Relaxed surfaces of SrTa2O6 (P4/m)

Miller indices refer to the conventional cell with roughly a = 12.4 Å, c = 3.9 Å. A slab's termination, or an adsorbate's site, needn't be the most stable one. Unless it was free, the lattice is the bulk crystal's, which may come from another functional.

A (111) slab with H2O added as an adsorbate (2 H, 91 O, 15 Sr and 30 Ta atoms), relaxed in r2SCAN with the first 40 atoms held:
138
Lattice="13.0615 0 0 1.1744 13.0086 0 0 0 26.1365" pbc="T T F"
O 8.415 10.502 5.811
O 6.396 12.583 6.29
O 2.206 1.279 6.572
O 9.615 7.887 6.672
O 9.352 2.561 6.752
Sr 4.994 6.187 6.924
Ta 7.164 10.906 6.946
O 1.308 3.922 7.119
O 5.702 9.675 7.099
Ta 3.653 0.277 7.159
O 5.984 4.141 7.328
O 11.502 12.148 7.436
Sr 8.414 0.577 7.564
Ta 0.741 2.303 7.616
O 12.02 2.867 7.564
O 10.479 5.211 7.647
Ta 9.21 6.595 7.82
O 4.041 11.764 7.785
O 2.775 6.283 7.872
O 13.062 8.487 8.041
Sr 10.951 9.768 8.033
Sr 13.347 6.003 8.093
O 7.329 6.374 8.082
Ta 10.217 3.239 8.205
O 12.931 0.367 8.253
Ta 4.205 9.778 8.468
O 8.053 11.104 8.581
O 4.314 0.868 8.723
O 2.399 9.846 8.682
O 4.503 8.003 8.827
O 8.366 3.653 8.92
Ta 12.437 12.771 8.945
O 10.129 1.415 9.037
Ta 6.633 4.407 9.029
O 1.318 2.272 9.376
O 5.033 5.622 9.393
O 9.586 7.544 9.363
O 13.079 10.96 9.434
Ta 3.279 6.353 9.67
Ta 13.809 9.133 9.667
O 5.848 2.885 9.783
O 10.553 12.105 9.935
O 1.515 7.357 10.009
O 4.77 10.48 10.056
Sr 2.532 12.417 10.118
O 6.887 0.287 10.157
O 10.604 3.725 10.161
O 2.565 4.672 10.188
Sr 6.74 7.792 10.257
Ta 8.847 11.559 10.611
Ta 5.215 1.352 10.705
O 9.839 9.749 10.74
O 7.375 5.342 10.814
O 12.294 8.722 10.767
O 11.896 0.185 10.897
O 13.193 4.141 11.037
Ta 1.798 3.186 11.114
O 11.411 6.314 11.068
O 3.486 2.123 11.201
O 7.303 10.4 11.242
Ta 10.4 7.966 11.3
O 1.657 9.976 11.337
Sr 8.889 1.757 11.468
O 5.635 12.694 11.496
O 3.474 6.881 11.607
Ta 11.351 4.44 11.66
O 8.626 7.454 11.906
Sr 11.914 10.974 11.936
O 0.958 1.481 11.999
Ta 5.585 10.839 12.071
O 6.167 1.881 12.212
O 5.259 8.9 12.241
Sr 0.816 7.136 12.379
O 9.299 11.956 12.382
O 11.393 2.622 12.535
Ta 12.257 0.913 12.641
O 9.641 4.821 12.569
Ta 7.877 5.648 12.596
O 3.678 11.325 12.633
O 5.981 6.384 12.798
O 2.149 3.847 12.942
O 10.409 0.224 13.136
Ta 4.445 7.395 13.133
O 10.872 8.466 13.054
Ta 2.039 10.398 13.147
O 14.06 12.046 13.128
O 12.431 5.251 13.295
Sr 3.015 0.822 13.495
O 7.371 4.054 13.563
O 2.859 8.672 13.585
Sr 8.559 9.736 13.639
O 13.378 9.41 13.662
O 6.298 11.023 13.777
O 8.141 1.449 14.09
Ta 6.381 2.507 14.182
O 4.571 3.379 14.167
O 3.237 6.134 14.284
O 8.139 6.702 14.33
O 10.958 10.822 14.385
Ta 10.226 12.769 14.485
O 5.348 0.84 14.6
O 12.902 1.239 14.577
Ta 2.955 4.286 14.64
O 5.177 7.954 14.991
Ta 11.854 9.201 14.973
Ta 12.279 5.437 15.086
O 12.851 7.258 15.242
O 2.381 10.795 15.197
O 8.547 11.865 15.154
O 2.341 2.454 15.414
O 10.474 5.805 15.353
O 1.049 4.616 15.526
Ta 6.71 12.228 15.648
O 4.618 12.582 15.646
Ta 0.395 2.557 15.8
Sr 9.149 3.587 15.785
O 11.809 3.628 15.817
Sr 1.967 8.237 15.827
O 10.317 8.424 15.849
O 10.001 0.23 15.929
O 6.682 2.856 15.962
Ta 8.935 7.003 15.961
O 12.868 9.879 16.316
Sr 13.534 12.342 16.396
O 3.734 4.493 16.548
O 7.595 8.389 16.453
O 5.846 10.557 16.533
Ta 3.705 11.123 16.499
Ta 5.713 8.602 16.594
H 4.394 5.182 16.688
Sr 4.455 2.093 16.848
O 8.547 5.641 17.072
O 3.82 9.234 17.08
O 5.723 0.064 17.208
O 0.224 1.639 17.298
O 2.675 11.893 17.714
O 5.451 7.24 17.928
H 4.809 7.324 18.636

A (111) slab with NH3 added as an adsorbate (3 H, 1 N, 90 O, 15 Sr and 30 Ta atoms), relaxed in r2SCAN with the first 40 atoms held:
139
Lattice="13.0615 0 0 1.1744 13.0086 0 0 0 26.1365" pbc="T T F"
O 2.184 11.389 5.811
O 4.336 9.253 6.096
O 12.908 0.953 6.369
O 6.871 12.837 6.392
O 7.384 7.464 6.493
Sr 4.628 2.125 6.681
O 8.595 4.843 6.819
Ta 3.474 10.876 6.873
Ta 5.89 8.518 6.962
O 3.695 4.509 7.068
O 10.865 6.078 7.211
O 12.409 9.444 7.227
Ta 8.934 6.499 7.393
O 12.119 3.582 7.464
O 6.635 10.042 7.549
O 4.513 12.26 7.525
Ta 0.293 2.14 7.598
O 6.763 2.561 7.671
Sr 9.16 2.598 7.75
Sr 1.361 8.205 7.738
Sr 12.829 11.959 7.708
O 9.535 0.191 7.804
O 2.153 2.448 7.849
O 9.732 8.369 8.043
Ta 6.639 12.125 8.027
O 1.186 5.297 8.211
Ta 12.321 5.428 8.253
O 2.49 10.399 8.39
O 5.178 7.928 8.521
Ta 3.008 4.272 8.713
Ta 11.393 9.008 8.749
O 8.357 11.747 8.707
O 5.107 0.788 8.843
O 12.589 7.262 8.87
O 12.986 1.142 9.105
O 8.338 6.38 9.138
O 4.486 3.162 9.205
O 10.824 10.775 9.166
Ta 6.259 2.363 9.462
Ta 9.965 12.591 9.459
O 3.515 5.855 9.673
O 8.079 1.371 9.775
Sr 2.755 0.75 9.895
O 11.928 4.851 9.921
Sr 8.14 9.339 9.927
O 13.233 9.525 9.852
O 5.968 11.394 9.912
O 2.687 8.39 10.129
O 7 3.899 10.27
O 1.947 3.425 10.359
Ta 4.416 7.374 10.446
O 1.112 11.97 10.406
O 11.678 12.968 10.366
Ta 1.866 10.174 10.515
O 10.666 8.642 10.656
O 6.089 6.433 10.754
Ta 12.187 0.704 11.04
O 9.433 4.435 10.972
Ta 7.802 5.524 10.977
O 5.509 8.955 10.965
O 3.525 11.123 11.134
O 5.966 1.435 11.234
O 11.295 2.38 11.214
Sr 13.612 6.83 11.28
O 9.343 11.786 11.274
Ta 5.424 10.812 11.564
O 0.908 1.295 11.72
O 8.561 7.322 11.714
Ta 11.207 4.272 11.828
Sr 11.851 10.795 11.784
O 11.298 6.222 12.11
O 3.469 2.131 12.217
Ta 1.709 3.104 12.181
Sr 8.459 2.31 12.345
O 3.965 7.167 12.262
O 1.382 9.933 12.313
O 13.118 4.137 12.362
Ta 10.306 7.887 12.371
O 7.217 10.463 12.372
O 5.319 12.545 12.509
O 13.055 12.885 12.73
Ta 5.033 1.243 12.825
O 2.561 4.745 12.83
O 7.41 5.139 12.782
O 12.223 8.515 12.867
O 9.714 9.611 13.092
Ta 8.777 11.463 13.052
Sr 6.34 7.544 13.175
Sr 2.356 12.165 13.324
O 10.437 3.868 13.44
O 4.764 9.88 13.394
O 6.76 0.132 13.513
O 6.034 2.784 13.525
O 1.542 7.307 13.587
O 10.493 12.017 13.707
Ta 3.192 6.161 13.876
O 1.515 2.388 14.169
O 5.011 5.465 14.164
O 9.876 7.251 14.238
Ta 13.609 8.941 14.166
O 12.797 10.753 14.418
O 10.07 1.359 14.454
Ta 6.553 4.258 14.594
O 4.296 1.184 14.777
O 8.274 3.373 14.826
Ta 12.206 12.665 14.751
O 4.235 7.744 15.029
O 2.246 9.732 14.985
Ta 4.115 9.594 15.051
O 8.266 10.958 15.196
O 4.064 11.726 15.301
O 12.71 0.386 15.39
O 7.329 6.127 15.439
O 12.093 3.049 15.46
Ta 10.165 3.122 15.462
Sr 13.147 5.494 15.543
O 2.559 5.727 15.555
O 12.756 8.139 15.568
Ta 9.167 6.474 15.746
Sr 10.596 9.732 15.71
Ta 0.711 2.143 15.795
Sr 8.077 0.68 15.867
Ta 3.608 0.196 16.101
O 10.334 5.037 16.137
O 5.847 3.863 16.22
O 11.231 12.184 16.228
O 5.571 9.664 16.414
Sr 4.699 5.869 16.742
Ta 7.092 10.799 16.651
O 2.129 1.044 16.807
O 1.114 3.602 16.806
O 9.586 2.276 16.933
O 9.393 7.83 16.883
O 6.343 12.548 17.046
H 2.486 4.22 17.926
O 8.119 10.382 17.987
N 3.243 4.566 18.542
H 3.733 3.74 18.867
H 2.785 4.949 19.361

A (111) slab with NH3 added as an adsorbate (3 H, 1 N, 90 O, 15 Sr and 30 Ta atoms), relaxed in r2SCAN with the first 40 atoms held:
139
Lattice="13.0615 0 0 1.1744 13.0086 0 0 0 26.1365" pbc="T T F"
O 8.415 10.502 5.811
O 6.396 12.583 6.29
O 2.206 1.279 6.572
O 9.615 7.887 6.672
O 9.352 2.561 6.752
Sr 4.994 6.187 6.924
Ta 7.164 10.906 6.946
O 1.308 3.922 7.119
O 5.702 9.675 7.099
Ta 3.653 0.277 7.159
O 5.984 4.141 7.328
O 11.502 12.148 7.436
Sr 8.414 0.577 7.564
Ta 0.741 2.303 7.616
O 12.02 2.867 7.564
O 10.479 5.211 7.647
Ta 9.21 6.595 7.82
O 4.041 11.764 7.785
O 2.775 6.283 7.872
O 13.062 8.487 8.041
Sr 10.951 9.768 8.033
Sr 13.347 6.003 8.093
O 7.329 6.374 8.082
Ta 10.217 3.239 8.205
O 12.931 0.367 8.253
Ta 4.205 9.778 8.468
O 8.053 11.104 8.581
O 4.314 0.868 8.723
O 2.399 9.846 8.682
O 4.503 8.003 8.827
O 8.366 3.653 8.92
Ta 12.437 12.771 8.945
O 10.129 1.415 9.037
Ta 6.633 4.407 9.029
O 1.318 2.272 9.376
O 5.033 5.622 9.393
O 9.586 7.544 9.363
O 13.079 10.96 9.434
Ta 3.279 6.353 9.67
Ta 13.809 9.133 9.667
O 5.923 2.895 9.914
O 10.535 12.149 9.949
O 1.568 7.399 10.12
O 4.775 10.348 10.104
Sr 2.625 12.614 10.12
O 6.828 0.284 10.212
O 10.602 3.716 10.171
O 2.555 4.759 10.33
Sr 6.561 7.78 10.334
Ta 8.83 11.576 10.624
Ta 5.129 1.331 10.684
O 12.258 8.71 10.72
O 9.801 9.771 10.682
O 7.345 5.412 10.8
O 11.962 0.137 10.901
O 3.466 2.236 11.145
O 13.17 4.245 11.071
O 11.334 6.328 11.131
Ta 1.787 3.232 11.242
O 7.254 10.475 11.245
O 5.268 12.713 11.205
Ta 10.328 7.997 11.273
Sr 8.98 1.887 11.385
O 3.952 7.137 11.4
O 1.572 10.039 11.37
Ta 11.351 4.434 11.683
Sr 11.909 10.961 11.924
O 0.992 1.425 11.979
O 8.588 7.486 11.954
Ta 5.519 10.946 12.031
O 5.837 1.593 12.38
Sr 13.531 7.211 12.422
O 9.309 11.918 12.41
O 11.451 2.61 12.519
O 9.561 4.696 12.537
Ta 12.3 0.886 12.635
Ta 7.878 5.64 12.58
O 5.365 9.085 12.662
O 3.619 11.293 12.732
O 10.411 0.251 13.034
O 2.035 3.73 13.022
O 6.092 6.506 12.991
O 10.857 8.548 12.999
Ta 4.464 7.432 13.147
Ta 1.976 10.354 13.165
O 7.178 4.009 13.317
O 14.053 12.06 13.311
O 12.153 5.321 13.431
Sr 3.11 0.89 13.492
O 2.756 8.574 13.477
O 6.288 11.624 13.555
O 13.278 9.513 13.669
Sr 8.56 9.762 13.698
O 8.132 1.496 13.911
Ta 6.362 2.517 14.14
O 4.579 3.398 14.144
O 3.215 6.113 14.096
O 8.388 6.483 14.43
O 10.95 10.913 14.402
Ta 10.222 12.814 14.358
O 12.904 1.269 14.571
Ta 3.072 4.304 14.828
O 5.214 0.979 14.887
Ta 11.765 9.206 15.008
O 12.939 7.354 15.123
Ta 12.322 5.487 15.236
O 4.927 7.868 15.241
O 8.574 12.064 15.157
O 2.324 2.448 15.44
O 2.375 10.387 15.368
O 1.027 4.72 15.648
O 6.71 10.126 15.643
O 4.572 12.218 15.617
Ta 6.719 12.254 15.564
O 11.778 3.614 15.672
Sr 2.206 7.809 15.7
O 10.085 8.489 15.669
O 9.946 0.471 15.803
Ta 0.395 2.588 15.778
O 6.797 2.814 15.906
Sr 9.274 3.038 15.855
Ta 8.977 6.717 16.135
O 10.841 6.063 16.207
Sr 13.372 12.334 16.202
O 12.618 9.947 16.405
O 3.729 4.57 16.487
Ta 5.951 8.713 16.479
Ta 3.55 11.071 16.622
O 8.567 5.14 16.894
Sr 4.592 2.214 17.011
O 7.457 7.748 17.016
O 13.204 1.695 17.285
O 6.633 12.737 17.293
O 4.532 9.569 17.477
O 2.432 11.978 17.661
H 1.838 1.447 18.396
N 2.733 1.576 18.877
H 2.91 0.69 19.34
H 2.549 2.241 19.62

A (111) slab with NH3 added as an adsorbate (3 H, 1 N, 90 O, 15 Sr and 30 Ta atoms), relaxed in r2SCAN with the first 40 atoms held:
139
Lattice="13.0615 0 0 1.1744 13.0086 0 0 0 26.1365" pbc="T T F"
O 2.184 11.389 5.811
O 4.336 9.253 6.096
O 12.908 0.953 6.369
O 6.871 12.837 6.392
O 7.384 7.464 6.493
Sr 4.628 2.125 6.681
O 8.595 4.843 6.819
Ta 3.474 10.876 6.873
Ta 5.89 8.518 6.962
O 3.695 4.509 7.068
O 10.865 6.078 7.211
O 12.409 9.444 7.227
Ta 8.934 6.499 7.393
O 12.119 3.582 7.464
O 6.635 10.042 7.549
O 4.513 12.26 7.525
Ta 0.293 2.14 7.598
O 6.763 2.561 7.671
Sr 9.16 2.598 7.75
Sr 1.361 8.205 7.738
Sr 12.829 11.959 7.708
O 9.535 0.191 7.804
O 2.153 2.448 7.849
O 9.732 8.369 8.043
Ta 6.639 12.125 8.027
O 1.186 5.297 8.211
Ta 12.321 5.428 8.253
O 2.49 10.399 8.39
O 5.178 7.928 8.521
Ta 3.008 4.272 8.713
Ta 11.393 9.008 8.749
O 8.357 11.747 8.707
O 5.107 0.788 8.843
O 12.589 7.262 8.87
O 12.986 1.142 9.105
O 8.338 6.38 9.138
O 4.486 3.162 9.205
O 10.824 10.775 9.166
Ta 6.259 2.363 9.462
Ta 9.965 12.591 9.459
O 3.513 5.855 9.675
O 8.077 1.369 9.776
Sr 2.75 0.745 9.893
O 11.928 4.848 9.92
Sr 8.138 9.332 9.925
O 13.232 9.528 9.851
O 5.961 11.396 9.912
O 2.687 8.389 10.134
O 7.007 3.901 10.255
O 1.947 3.42 10.357
Ta 4.417 7.374 10.447
O 1.122 11.974 10.41
O 11.685 12.963 10.358
Ta 1.865 10.175 10.515
O 10.661 8.644 10.656
O 6.091 6.436 10.752
Ta 12.184 0.707 11.039
O 9.433 4.438 10.973
Ta 7.803 5.524 10.974
O 5.508 8.955 10.964
O 3.525 11.116 11.147
O 5.97 1.451 11.245
O 11.291 2.38 11.215
Sr 13.619 6.821 11.277
O 9.349 11.79 11.279
Ta 5.425 10.811 11.565
O 0.906 1.296 11.725
O 8.561 7.312 11.729
Ta 11.208 4.273 11.83
Sr 11.851 10.797 11.781
O 11.303 6.224 12.097
O 3.469 2.131 12.223
Ta 1.709 3.101 12.178
Sr 8.446 2.341 12.342
O 3.97 7.161 12.265
O 1.374 9.936 12.311
O 13.117 4.132 12.356
Ta 10.311 7.885 12.371
O 7.222 10.462 12.363
O 5.322 12.544 12.512
O 13.049 12.888 12.728
Ta 5.033 1.244 12.832
O 2.559 4.754 12.811
O 7.392 5.113 12.768
O 12.22 8.519 12.873
O 9.705 9.604 13.098
Ta 8.775 11.459 13.052
Sr 6.336 7.532 13.182
Sr 2.346 12.156 13.325
O 10.434 3.875 13.441
O 4.788 9.859 13.402
O 6.755 0.123 13.52
O 6.028 2.776 13.554
O 1.547 7.319 13.576
O 10.491 12.006 13.716
Ta 3.177 6.161 13.872
O 1.514 2.404 14.177
O 4.992 5.456 14.176
O 9.922 7.243 14.245
Ta 13.613 8.945 14.163
O 12.8 10.758 14.418
O 10.063 1.36 14.455
Ta 6.547 4.269 14.603
O 4.286 1.185 14.782
O 8.271 3.387 14.832
Ta 12.199 12.666 14.75
O 4.217 7.734 15.045
O 2.251 9.742 14.971
Ta 4.118 9.587 15.054
O 8.269 10.956 15.215
O 4.064 11.72 15.293
O 12.708 0.391 15.386
O 7.341 6.141 15.39
O 12.086 3.049 15.453
Ta 10.157 3.125 15.463
O 2.523 5.711 15.545
Sr 13.118 5.492 15.605
O 12.77 8.145 15.573
Ta 9.173 6.476 15.737
Sr 10.602 9.732 15.683
Ta 0.7 2.137 15.793
Sr 8.071 0.676 15.864
Ta 3.604 0.188 16.1
O 10.337 5.039 16.15
O 5.86 3.893 16.241
O 11.232 12.186 16.231
O 5.568 9.663 16.421
Ta 7.089 10.795 16.667
O 2.124 1.039 16.803
O 1.083 3.583 16.832
Sr 4.627 5.835 16.758
O 9.579 2.277 16.933
O 9.374 7.845 16.862
O 6.339 12.548 17.049
H 2.478 4.097 17.921
O 8.088 10.381 18.026
N 3.237 4.443 18.535
H 3.767 3.62 18.804
H 2.776 4.756 19.382

A (111) slab with NH3 added as an adsorbate (3 H, 1 N, 90 O, 15 Sr and 30 Ta atoms), relaxed in r2SCAN with the first 40 atoms held:
139
Lattice="13.0615 0 0 1.1744 13.0086 0 0 0 26.1365" pbc="T T F"
O 8.415 10.502 5.811
O 6.396 12.583 6.29
O 2.206 1.279 6.572
O 9.615 7.887 6.672
O 9.352 2.561 6.752
Sr 4.994 6.187 6.924
Ta 7.164 10.906 6.946
O 1.308 3.922 7.119
O 5.702 9.675 7.099
Ta 3.653 0.277 7.159
O 5.984 4.141 7.328
O 11.502 12.148 7.436
Sr 8.414 0.577 7.564
Ta 0.741 2.303 7.616
O 12.02 2.867 7.564
O 10.479 5.211 7.647
Ta 9.21 6.595 7.82
O 4.041 11.764 7.785
O 2.775 6.283 7.872
O 13.062 8.487 8.041
Sr 10.951 9.768 8.033
Sr 13.347 6.003 8.093
O 7.329 6.374 8.082
Ta 10.217 3.239 8.205
O 12.931 0.367 8.253
Ta 4.205 9.778 8.468
O 8.053 11.104 8.581
O 4.314 0.868 8.723
O 2.399 9.846 8.682
O 4.503 8.003 8.827
O 8.366 3.653 8.92
Ta 12.437 12.771 8.945
O 10.129 1.415 9.037
Ta 6.633 4.407 9.029
O 1.318 2.272 9.376
O 5.033 5.622 9.393
O 9.586 7.544 9.363
O 13.079 10.96 9.434
Ta 3.279 6.353 9.67
Ta 13.809 9.133 9.667
O 5.845 2.89 9.789
O 10.551 12.089 9.931
O 1.494 7.343 9.999
O 4.792 10.484 10.044
Sr 2.613 12.658 10.095
O 6.888 0.299 10.151
O 10.577 3.712 10.18
O 2.57 4.688 10.216
Sr 6.737 7.811 10.245
Ta 8.835 11.574 10.609
Ta 5.199 1.359 10.708
O 12.267 8.717 10.746
O 7.386 5.328 10.822
O 9.819 9.749 10.794
O 11.905 0.176 10.897
O 13.177 4.165 11.063
O 11.409 6.301 11.074
O 3.475 2.105 11.192
Ta 1.809 3.242 11.219
O 7.303 10.413 11.241
Ta 10.404 7.959 11.296
O 1.629 9.883 11.386
Sr 8.877 1.757 11.453
O 5.629 12.694 11.483
O 3.451 6.925 11.59
Ta 11.337 4.426 11.671
O 8.618 7.45 11.903
Sr 11.92 10.97 11.92
O 0.954 1.466 11.997
Ta 5.568 10.835 12.059
O 6.167 1.889 12.217
O 5.258 8.898 12.186
Sr 0.748 7.103 12.345
O 9.286 11.989 12.378
O 11.396 2.609 12.547
Ta 12.258 0.9 12.64
O 9.629 4.825 12.598
Ta 7.866 5.665 12.592
O 3.664 11.323 12.634
O 5.971 6.372 12.781
O 2.145 3.831 12.967
O 10.406 0.214 13.119
Ta 4.425 7.396 13.102
O 10.893 8.42 13.058
Ta 2.04 10.382 13.152
O 14.043 12.013 13.15
O 12.359 5.259 13.347
Sr 3.004 0.873 13.512
O 7.366 4.087 13.615
O 2.941 8.707 13.649
Sr 8.564 9.735 13.572
O 13.405 9.346 13.722
O 6.294 11.015 13.765
O 8.149 1.46 14.089
Ta 6.353 2.537 14.172
O 4.573 3.374 14.186
O 3.28 6.188 14.3
O 8.151 6.788 14.334
O 10.946 10.805 14.35
Ta 10.217 12.776 14.46
O 5.327 0.839 14.591
O 12.921 1.205 14.569
O 5.437 8.072 14.84
Ta 3.038 4.352 14.86
Ta 11.811 9.188 14.973
Ta 12.274 5.402 15.141
O 8.545 11.863 15.14
O 2.366 10.75 15.248
O 12.786 7.235 15.306
O 2.337 2.435 15.416
O 1.031 4.625 15.574
O 10.458 5.753 15.566
Ta 6.709 12.233 15.607
O 4.591 12.514 15.626
Ta 0.41 2.522 15.793
Sr 9.128 3.502 15.754
O 11.804 3.568 15.796
Sr 1.878 8.247 15.815
O 10.247 8.433 15.826
O 10.009 0.216 15.904
O 6.684 2.811 15.967
Ta 8.915 6.95 15.98
O 12.81 9.874 16.331
Sr 13.548 12.309 16.363
O 3.757 4.515 16.531
Ta 5.754 8.582 16.504
O 5.884 10.513 16.494
Ta 3.748 11.043 16.492
O 7.603 8.284 16.719
Sr 4.472 2.115 16.86
O 8.281 5.574 17.006
H 4.843 5.928 17.117
O 3.903 9.064 17.05
O 5.686 0.037 17.191
O 0.238 1.579 17.28
H 6.455 6.122 17.456
N 5.53 6.588 17.535
O 2.772 11.775 17.767
H 5.306 6.634 18.524

A (111) slab (90 O, 15 Sr and 30 Ta atoms), relaxed in r2SCAN with the first 40 atoms held:
135
Lattice="13.0615 0 0 1.1744 13.0086 0 0 0 26.1365" pbc="T T F"
O 8.415 10.502 5.811
O 6.396 12.583 6.29
O 2.206 1.279 6.572
O 9.615 7.887 6.672
O 9.352 2.561 6.752
Sr 4.994 6.187 6.924
Ta 7.164 10.906 6.946
O 1.308 3.922 7.119
O 5.702 9.675 7.099
Ta 3.653 0.277 7.159
O 5.984 4.141 7.328
O 11.502 12.148 7.436
Sr 8.414 0.577 7.564
Ta 0.741 2.303 7.616
O 12.02 2.867 7.564
O 10.479 5.211 7.647
Ta 9.21 6.595 7.82
O 4.041 11.764 7.785
O 2.775 6.283 7.872
O 13.062 8.487 8.041
Sr 10.951 9.768 8.033
Sr 13.347 6.003 8.093
O 7.329 6.374 8.082
Ta 10.217 3.239 8.205
O 12.931 0.367 8.253
Ta 4.205 9.778 8.468
O 8.053 11.104 8.581
O 4.314 0.868 8.723
O 2.399 9.846 8.682
O 4.503 8.003 8.827
O 8.366 3.653 8.92
Ta 12.437 12.771 8.945
O 10.129 1.415 9.037
Ta 6.633 4.407 9.029
O 1.318 2.272 9.376
O 5.033 5.622 9.393
O 9.586 7.544 9.363
O 13.079 10.96 9.434
Ta 3.279 6.353 9.67
Ta 13.809 9.133 9.667
O 5.85 2.889 9.79
O 10.551 12.076 9.924
O 1.493 7.346 9.999
O 4.785 10.484 10.046
O 6.887 0.296 10.148
Sr 2.62 12.68 10.09
O 10.574 3.709 10.179
O 2.574 4.694 10.224
Sr 6.731 7.804 10.255
Ta 8.835 11.578 10.603
Ta 5.188 1.356 10.7
O 12.26 8.72 10.741
O 7.391 5.347 10.816
O 9.811 9.743 10.813
O 11.919 0.161 10.898
O 13.175 4.153 11.025
O 11.417 6.302 11.054
O 3.473 2.107 11.18
Ta 1.807 3.244 11.218
O 7.295 10.422 11.234
Ta 10.411 7.956 11.298
Sr 8.853 1.807 11.442
O 1.602 9.878 11.41
O 5.599 12.695 11.466
O 3.452 6.943 11.587
Ta 11.35 4.433 11.66
O 8.619 7.468 11.943
Sr 11.923 10.963 11.927
O 0.954 1.455 11.983
Ta 5.555 10.841 12.052
O 6.16 1.874 12.208
O 5.25 8.909 12.192
Sr 0.774 7.127 12.351
O 9.289 11.984 12.376
O 11.393 2.61 12.545
Ta 12.258 0.904 12.635
O 9.641 4.847 12.575
Ta 7.877 5.676 12.593
O 3.653 11.309 12.657
O 5.966 6.381 12.767
O 2.142 3.802 12.967
O 10.413 0.202 13.101
Ta 4.428 7.396 13.107
O 10.904 8.411 13.061
Ta 2.023 10.374 13.17
O 14.042 12.018 13.197
O 12.426 5.248 13.305
Sr 2.971 0.9 13.514
O 7.376 4.064 13.542
Sr 8.572 9.744 13.529
O 2.92 8.701 13.659
O 6.307 11.039 13.748
O 13.385 9.352 13.761
O 8.15 1.452 14.04
Ta 6.342 2.57 14.142
O 4.589 3.41 14.191
O 3.28 6.205 14.303
O 8.056 6.7 14.408
O 10.923 10.79 14.367
Ta 10.212 12.787 14.43
O 5.29 0.872 14.551
O 12.931 1.239 14.555
O 5.44 8.118 14.835
Ta 3.031 4.37 14.891
Ta 11.772 9.163 14.999
Ta 12.264 5.402 15.099
O 8.545 11.889 15.127
O 10.452 5.767 15.328
O 12.781 7.231 15.328
O 2.354 10.699 15.3
O 2.357 2.424 15.438
Ta 6.712 12.289 15.539
O 1.049 4.627 15.557
O 4.574 12.451 15.588
Sr 9.222 3.37 15.737
Ta 0.433 2.529 15.801
O 11.829 3.593 15.823
Sr 1.883 8.192 15.829
O 10.17 8.386 15.835
O 10.002 0.273 15.87
O 6.73 2.787 15.93
Ta 8.897 6.84 16.028
Sr 13.517 12.315 16.321
O 12.752 9.866 16.356
O 5.998 10.497 16.413
O 3.728 4.51 16.543
Ta 5.771 8.665 16.491
Ta 3.745 11.031 16.501
Sr 4.551 2.213 16.907
O 8.602 5.369 17.029
O 7.421 7.935 16.961
O 3.972 9.022 17.124
O 5.636 0.042 17.156
O 0.229 1.556 17.266
O 2.793 11.782 17.77
